Relaxed structures: Fm-3m Al(100) on P63/mcm Sc5Si3(10-10)

12 cells of Al(100) on 2 of Sc5Si3(10-10), with [010] along [1-210]; the film is strained by −0.9% and −2.4% in the plane and +2.0% along its normal. The learned potential PET-MAD placed the film on the substrate, for up to three pairs of terminations. DFT then relaxed up to 6 Å on each side of the interface, with the rest of the substrate held and the rest of the film rigid, and the same atoms of each slab alone.

The interface (Al72Sc40Si24), relaxed in r2SCAN+rVV10:
136
Lattice="0 7.8823 0 -11.6513 0 0 0 0 38.4" pbc="T T F"
Sc -10.192 1.705 6.997
Sc -4.367 1.705 6.997
Sc -7.286 6.184 6.992
Sc -1.46 6.184 6.992
Si -7.279 0.974 7.102
Si -1.453 0.974 7.102
Si -10.202 6.909 7.099
Si -4.376 6.909 7.099
Sc -7.281 2.974 8.715
Sc -1.456 2.974 8.715
Sc -10.193 4.911 8.715
Sc -4.367 4.911 8.715
Sc -8.738 0.004 9.307
Sc -2.912 0.004 9.307
Sc -11.65 7.881 9.31
Sc -5.825 7.881 9.31
Si -10.194 2.407 9.645
Si -4.368 2.407 9.645
Si -7.281 5.477 9.639
Si -1.455 5.477 9.639
Si -7.28 1.555 11.17
Si -1.454 1.555 11.17
Si -10.19 6.327 11.166
Si -4.364 6.327 11.166
Sc -11.65 3.943 11.557
Sc -8.737 3.94 11.558
Sc -5.824 3.943 11.557
Sc -2.911 3.94 11.558
Sc -10.195 0.952 12.176
Sc -4.369 0.952 12.176
Sc -7.282 6.93 12.176
Sc -1.456 6.93 12.176
Sc -7.282 1.904 13.825
Sc -1.456 1.904 13.825
Si -10.195 3.111 13.825
Si -4.369 3.111 13.825
Si -7.282 4.772 13.825
Si -1.456 4.772 13.825
Sc -10.195 5.978 13.825
Sc -4.369 5.978 13.825
Sc -4.381 0.947 15.475
Sc -10.201 0.952 15.5
Sc -7.313 6.927 15.489
Sc -1.459 6.939 15.484
Sc -8.746 3.889 16.095
Sc -2.913 3.925 16.072
Sc -5.829 3.963 16.084
Sc 0.001 3.96 16.085
Si -7.272 1.538 16.523
Si -1.443 1.567 16.542
Si -10.128 6.339 16.533
Si -4.355 6.325 16.493
Si -10.276 2.387 17.916
Si -4.377 2.376 17.865
Si -7.338 5.492 17.886
Si -1.481 5.472 17.859
Sc -5.829 7.825 18.37
Sc -2.943 7.867 18.354
Sc -0.026 7.866 18.367
Sc -8.739 0.118 18.522
Sc -7.119 2.986 18.918
Sc -10.135 4.883 18.928
Sc -4.366 4.861 18.91
Sc -1.527 3.04 19.077
Al -1.276 5.963 20.298
Al -10.802 1.862 20.411
Al -4.27 1.961 20.371
Al -7.635 5.924 20.366
Al -1.736 0.712 20.866
Al -4.428 6.949 20.882
Al -10.257 7.058 20.863
Al -6.849 0.751 21.006
Al -8.57 2.972 21.327
Al -5.933 4.125 21.304
Al -3.08 4.358 21.419
Al -10.956 4.416 21.502
Al -8.739 0.485 23.017
Al -6.683 6.43 22.994
Al -4.838 0.569 23.098
Al -2.839 2.331 23.079
Al -2.791 6.577 23.074
Al -0.786 0.534 23.289
Al -10.591 2.503 23.295
Al -6.74 2.516 23.314
Al -1.077 4.428 23.352
Al -8.66 4.559 23.369
Al -10.662 6.395 23.39
Al -4.718 4.463 23.53
Al -6.73 0.512 25.258
Al -2.863 0.517 25.275
Al -8.661 2.484 25.339
Al -4.771 2.473 25.347
Al -0.932 2.474 25.31
Al -0.934 6.441 25.32
Al -8.635 6.48 25.308
Al -4.792 6.481 25.298
Al -10.58 0.527 25.352
Al -10.616 4.446 25.387
Al -6.753 4.486 25.387
Al -2.845 4.465 25.444
Al -8.673 0.529 27.43
Al -4.789 0.529 27.43
Al -0.905 0.529 27.43
Al -10.614 2.5 27.43
Al -6.731 2.5 27.43
Al -2.847 2.5 27.43
Al -8.673 4.47 27.43
Al -4.789 4.47 27.43
Al -0.905 4.47 27.43
Al -10.614 6.441 27.43
Al -6.731 6.441 27.43
Al -2.847 6.441 27.43
Al -10.614 0.529 29.471
Al -6.731 0.529 29.471
Al -2.847 0.529 29.471
Al -8.673 2.499 29.471
Al -4.789 2.499 29.471
Al -0.905 2.499 29.471
Al -10.614 4.47 29.471
Al -6.731 4.47 29.471
Al -2.847 4.47 29.471
Al -8.673 6.44 29.471
Al -4.789 6.44 29.471
Al -0.905 6.44 29.471
Al -8.671 0.527 31.525
Al -4.788 0.527 31.525
Al -0.904 0.527 31.525
Al -10.613 2.498 31.525
Al -6.729 2.498 31.525
Al -2.846 2.498 31.525
Al -8.671 4.469 31.525
Al -4.788 4.469 31.525
Al -0.904 4.469 31.525
Al -10.613 6.439 31.525
Al -6.729 6.439 31.525
Al -2.846 6.439 31.525

The strained slab of Fm-3m Al(100) alone (Al72), relaxed in r2SCAN+rVV10:
72
Lattice="0 7.8823 0 -11.6513 0 0 0 0 24" pbc="T T F"
Al -10.633 0.52 6.885
Al -6.749 0.52 6.885
Al -2.865 0.52 6.885
Al -8.691 2.491 6.884
Al -4.807 2.491 6.885
Al -0.924 2.49 6.885
Al -10.633 4.461 6.884
Al -6.749 4.461 6.884
Al -2.865 4.461 6.884
Al -8.69 6.432 6.885
Al -4.807 6.432 6.884
Al -0.923 6.432 6.884
Al -8.691 0.52 8.935
Al -4.807 0.52 8.935
Al -0.924 0.52 8.935
Al -10.633 2.49 8.935
Al -6.749 2.49 8.934
Al -2.865 2.49 8.935
Al -8.691 4.461 8.935
Al -4.807 4.461 8.935
Al -0.924 4.461 8.935
Al -10.633 6.431 8.935
Al -6.749 6.431 8.935
Al -2.865 6.431 8.935
Al -10.633 0.52 10.994
Al -6.75 0.52 10.994
Al -2.866 0.519 10.994
Al -8.692 2.49 10.994
Al -4.808 2.49 10.994
Al -0.924 2.49 10.994
Al -10.633 4.461 10.994
Al -6.75 4.461 10.994
Al -2.866 4.461 10.994
Al -8.691 6.431 10.994
Al -4.808 6.431 10.994
Al -0.924 6.431 10.994
Al -8.692 0.519 13.018
Al -4.808 0.519 13.018
Al -0.925 0.519 13.018
Al -10.634 2.49 13.018
Al -6.75 2.49 13.018
Al -2.866 2.49 13.018
Al -8.692 4.46 13.018
Al -4.808 4.46 13.018
Al -0.925 4.46 13.018
Al -10.634 6.431 13.018
Al -6.75 6.431 13.018
Al -2.866 6.431 13.018
Al -10.634 0.519 15.059
Al -6.75 0.519 15.059
Al -2.866 0.519 15.059
Al -8.692 2.489 15.059
Al -4.808 2.489 15.059
Al -0.925 2.489 15.059
Al -10.634 4.46 15.059
Al -6.75 4.46 15.059
Al -2.866 4.46 15.059
Al -8.692 6.431 15.059
Al -4.808 6.431 15.059
Al -0.925 6.431 15.059
Al -8.691 0.518 17.113
Al -4.807 0.518 17.113
Al -0.923 0.518 17.113
Al -10.633 2.488 17.113
Al -6.749 2.488 17.113
Al -2.865 2.488 17.113
Al -8.691 4.459 17.113
Al -4.807 4.459 17.113
Al -0.923 4.459 17.113
Al -10.633 6.429 17.113
Al -6.749 6.429 17.113
Al -2.865 6.429 17.113

The interface (Al72Sc40Si24), relaxed in r2SCAN+rVV10:
136
Lattice="0 7.8823 0 -11.6513 0 0 0 0 38.4" pbc="T T F"
Si -10.186 2.266 7.072
Si -4.36 2.266 7.072
Si -7.272 5.614 7.074
Si -1.446 5.614 7.074
Sc -5.826 0.005 7.541
Sc 0 0.005 7.541
Sc -8.739 7.878 7.541
Sc -2.913 7.878 7.541
Sc -7.289 3.013 7.946
Sc -1.463 3.013 7.946
Sc -10.204 4.866 7.942
Sc -4.379 4.866 7.942
Si -7.283 0.89 9.739
Si -1.458 0.89 9.739
Sc -10.196 2.033 9.732
Sc -4.37 2.033 9.732
Sc -7.28 5.85 9.734
Sc -1.454 5.85 9.734
Si -10.199 6.99 9.738
Si -4.373 6.99 9.738
Sc -7.284 2.998 11.392
Sc -1.459 2.998 11.392
Sc -10.193 4.886 11.392
Sc -4.367 4.886 11.392
Sc -8.739 0 11.995
Sc -5.826 0 11.995
Sc -2.913 0 11.995
Sc 0 0 11.995
Si -10.195 2.386 12.414
Si -4.369 2.386 12.414
Si -7.282 5.497 12.414
Si -1.456 5.497 12.414
Si -7.282 1.555 13.852
Si -1.456 1.555 13.852
Si -10.195 6.327 13.852
Si -4.369 6.327 13.852
Sc -11.642 3.929 14.279
Sc -8.748 3.929 14.28
Sc -5.832 3.947 14.267
Sc -2.906 3.947 14.268
Sc -10.195 0.938 14.919
Sc -4.37 0.96 14.877
Sc -7.292 6.928 14.878
Sc -1.446 6.928 14.878
Sc -7.284 1.922 16.523
Sc -1.455 1.921 16.523
Si -4.371 3.124 16.494
Si -7.325 4.791 16.525
Si -1.412 4.791 16.525
Sc -10.195 5.953 16.544
Sc -4.37 5.991 16.484
Si -10.195 3.056 16.587
Sc -4.37 1.034 18.235
Sc -7.289 6.932 18.228
Sc -1.451 6.932 18.228
Sc -10.195 0.954 18.459
Sc -5.793 4.064 18.695
Sc -2.946 4.063 18.693
Sc -8.684 3.834 18.826
Sc -0.054 3.833 18.827
Si -7.072 1.622 19.143
Si -1.667 1.621 19.143
Si -4.368 6.409 19.064
Si -10.196 6.139 19.166
Al -4.367 2.258 20.825
Al -5.958 7.742 20.843
Al -2.779 7.741 20.843
Al -7.939 5.801 20.89
Al -0.796 5.803 20.889
Al -8.59 1.619 21.174
Al -0.148 1.619 21.173
Al -6.654 3.516 21.313
Al -2.081 3.518 21.311
Al -10.195 3.916 21.302
Al -4.369 5.204 21.254
Al -10.193 7.413 21.308
Al -6.287 1.546 23.124
Al -2.449 1.547 23.122
Al -4.368 7.456 23.134
Al -6.33 5.522 23.227
Al -2.406 5.522 23.227
Al -8.196 7.508 23.151
Al -0.54 7.508 23.151
Al -8.291 3.553 23.35
Al -10.194 1.583 23.404
Al -4.368 3.53 23.359
Al -0.447 3.553 23.35
Al -10.194 5.573 23.358
Al -4.368 1.549 25.289
Al -8.202 1.565 25.337
Al -0.534 1.565 25.337
Al -6.305 3.545 25.346
Al -2.431 3.545 25.346
Al -8.241 5.532 25.345
Al -4.368 5.538 25.346
Al -0.495 5.532 25.345
Al -6.294 7.486 25.306
Al -2.443 7.486 25.305
Al -10.194 3.55 25.43
Al -10.194 7.509 25.355
Al -10.194 1.583 27.436
Al -6.31 1.583 27.436
Al -2.426 1.583 27.436
Al -8.252 3.554 27.436
Al -4.368 3.554 27.436
Al -0.484 3.554 27.436
Al -10.194 5.524 27.436
Al -6.31 5.524 27.436
Al -2.426 5.524 27.436
Al -8.252 7.495 27.436
Al -4.368 7.495 27.436
Al -0.484 7.495 27.436
Al -8.252 1.582 29.477
Al -4.368 1.582 29.477
Al -0.484 1.582 29.477
Al -10.194 3.553 29.477
Al -6.31 3.553 29.477
Al -2.426 3.553 29.477
Al -8.252 5.523 29.477
Al -4.368 5.523 29.477
Al -0.484 5.523 29.477
Al -10.194 7.494 29.477
Al -6.31 7.494 29.477
Al -2.426 7.494 29.477
Al -10.193 1.581 31.531
Al -6.309 1.581 31.531
Al -2.425 1.581 31.531
Al -8.251 3.552 31.531
Al -4.367 3.552 31.531
Al -0.483 3.552 31.531
Al -10.193 5.522 31.531
Al -6.309 5.522 31.531
Al -2.425 5.522 31.531
Al -8.251 7.493 31.531
Al -4.367 7.493 31.531
Al -0.483 7.493 31.531

The interface (Al72Sc40Si24), relaxed in r2SCAN+rVV10:
136
Lattice="0 7.8823 0 -11.6513 0 0 0 0 38.4" pbc="T T F"
Sc -7.281 2.879 7.073
Sc -1.455 2.879 7.073
Sc -10.195 5.008 7.071
Sc -4.37 5.008 7.071
Sc -11.648 -0.001 7.618
Sc -8.74 0.002 7.618
Sc -5.822 -0.001 7.618
Sc -2.914 0.002 7.618
Si -10.194 2.413 7.77
Si -4.368 2.413 7.77
Si -7.278 5.47 7.762
Si -1.453 5.47 7.762
Si -7.28 1.544 9.419
Si -1.455 1.544 9.419
Si -10.194 6.341 9.417
Si -4.369 6.341 9.417
Sc -8.738 3.942 9.788
Sc -5.825 3.943 9.787
Sc -2.912 3.942 9.788
Sc 0.001 3.943 9.787
Sc -10.196 0.978 10.418
Sc -4.37 0.978 10.418
Sc -7.283 6.906 10.416
Sc -1.457 6.906 10.416
Sc -7.282 1.904 12.067
Sc -1.456 1.904 12.067
Si -10.195 3.111 12.067
Si -4.369 3.111 12.067
Si -7.282 4.772 12.067
Si -1.456 4.772 12.067
Sc -10.195 5.978 12.067
Sc -4.369 5.978 12.067
Sc -10.195 0.952 13.716
Sc -4.369 0.952 13.716
Sc -7.282 6.93 13.716
Sc -1.456 6.93 13.716
Sc -8.739 3.942 14.322
Sc -5.824 3.935 14.318
Sc -2.913 3.943 14.326
Sc -0.003 3.948 14.322
Si -1.468 1.554 14.747
Si -4.359 6.331 14.744
Si -7.271 1.561 14.761
Si -10.209 6.322 14.763
Si -10.197 2.43 16.19
Si -4.379 2.397 16.221
Si -7.281 5.455 16.188
Si -1.45 5.492 16.229
Sc -2.914 0.002 16.647
Sc -0.002 0.03 16.604
Sc -8.739 7.881 16.563
Sc -5.826 7.854 16.601
Sc -4.381 4.903 17.149
Sc -1.451 2.993 17.16
Sc -7.226 2.98 17.273
Sc -10.255 4.902 17.285
Si -7.287 0.818 18.797
Sc -10.046 1.935 18.793
Sc -7.406 5.946 18.788
Si -10.19 7.067 18.805
Si -1.494 1.008 18.862
Sc -4.487 1.776 18.867
Sc -1.364 6.122 18.89
Si -4.339 6.885 18.879
Al -0.667 3.514 19.983
Al -5.073 4.393 19.992
Al -8.769 3.986 20.81
Al -8.738 0.013 20.871
Al -6.674 2.125 20.958
Al -10.861 5.851 21
Al -1.138 0.037 21.196
Al -4.721 0.072 21.2
Al -2.985 2.461 21.157
Al -2.897 5.655 21.244
Al -10.71 1.984 21.428
Al -6.747 5.945 21.42
Al -6.824 0.102 23.119
Al -8.687 2.033 23.077
Al -6.773 3.947 23.133
Al -10.725 4.015 23.126
Al -8.804 5.937 23.067
Al -10.681 7.863 23.136
Al -2.924 0.054 23.211
Al -4.852 2.039 23.201
Al -1.043 2.045 23.158
Al -0.993 5.938 23.225
Al -4.83 5.955 23.213
Al -2.933 3.997 23.323
Al -8.75 0.05 25.215
Al -10.667 2.025 25.249
Al -8.75 3.987 25.196
Al -4.897 0.05 25.26
Al -0.952 0.051 25.257
Al -6.812 2.031 25.256
Al -2.946 2.002 25.301
Al -4.883 4.003 25.274
Al -0.969 3.974 25.268
Al -10.681 5.943 25.257
Al -6.842 5.955 25.257
Al -2.901 5.983 25.312
Al -10.693 0.049 27.343
Al -6.809 0.049 27.343
Al -2.925 0.049 27.343
Al -8.751 2.02 27.343
Al -4.867 2.02 27.343
Al -0.983 2.02 27.343
Al -10.693 3.99 27.343
Al -6.809 3.99 27.343
Al -2.925 3.99 27.343
Al -8.751 5.961 27.343
Al -4.867 5.961 27.343
Al -0.983 5.961 27.343
Al -8.751 0.048 29.385
Al -4.867 0.048 29.385
Al -0.983 0.048 29.385
Al -10.693 2.019 29.385
Al -6.809 2.019 29.385
Al -2.925 2.019 29.385
Al -8.751 3.99 29.385
Al -4.867 3.99 29.385
Al -0.983 3.99 29.385
Al -10.693 5.96 29.385
Al -6.809 5.96 29.385
Al -2.925 5.96 29.385
Al -10.691 0.047 31.439
Al -6.808 0.047 31.439
Al -2.924 0.047 31.439
Al -8.75 2.018 31.439
Al -4.866 2.018 31.439
Al -0.982 2.018 31.439
Al -10.691 3.988 31.439
Al -6.808 3.988 31.439
Al -2.924 3.988 31.439
Al -8.75 5.959 31.439
Al -4.866 5.959 31.439
Al -0.982 5.959 31.439
